Relaxed surfaces of CsFeMoO5 (P21)

Miller indices refer to the conventional cell with roughly a = 5.7 Å, b = 6.0 Å, c = 10.7 Å, beta = 105.7°. A slab's termination, or an adsorbate's site, needn't be the most stable one. Unless it was free, the lattice is the bulk crystal's, which may come from another functional.

A (001) slab (4 Cs, 4 Fe, 4 Mo and 20 O atoms), relaxed in r2SCAN:
32
Lattice="5.9566 0 0 0 11.3383 0 0 0 24.3281" pbc="T T F"
O 1.89 0.034 8.096
O 1.887 5.707 8.093
O 4.655 0.196 8.594
O 4.653 5.865 8.591
Cs 0.147 3.141 8.703
Cs 0.146 8.808 8.701
Mo 3.082 0.389 9.289
Mo 3.08 6.059 9.286
O 2.874 2.126 9.808
O 2.874 7.796 9.807
O 2.872 4.917 10.667
O 2.874 10.586 10.671
Fe 3.248 3.186 11.371
Fe 3.248 8.854 11.371
O 5.008 3 11.694
O 5.008 8.666 11.693
O 2.03 2.805 12.635
O 2.029 8.471 12.634
Fe 0.27 2.618 12.957
Fe 0.269 8.285 12.957
O 5.853 0.885 13.657
O 5.85 6.555 13.661
O 5.852 3.675 14.521
O 5.852 9.345 14.52
Mo 0.102 5.413 15.042
Mo 0.104 11.083 15.039
Cs 3.125 2.664 15.627
Cs 3.125 8.331 15.625
O 1.674 5.606 15.737
O 1.676 11.276 15.734
O 4.868 0.099 16.232
O 4.866 5.765 16.235
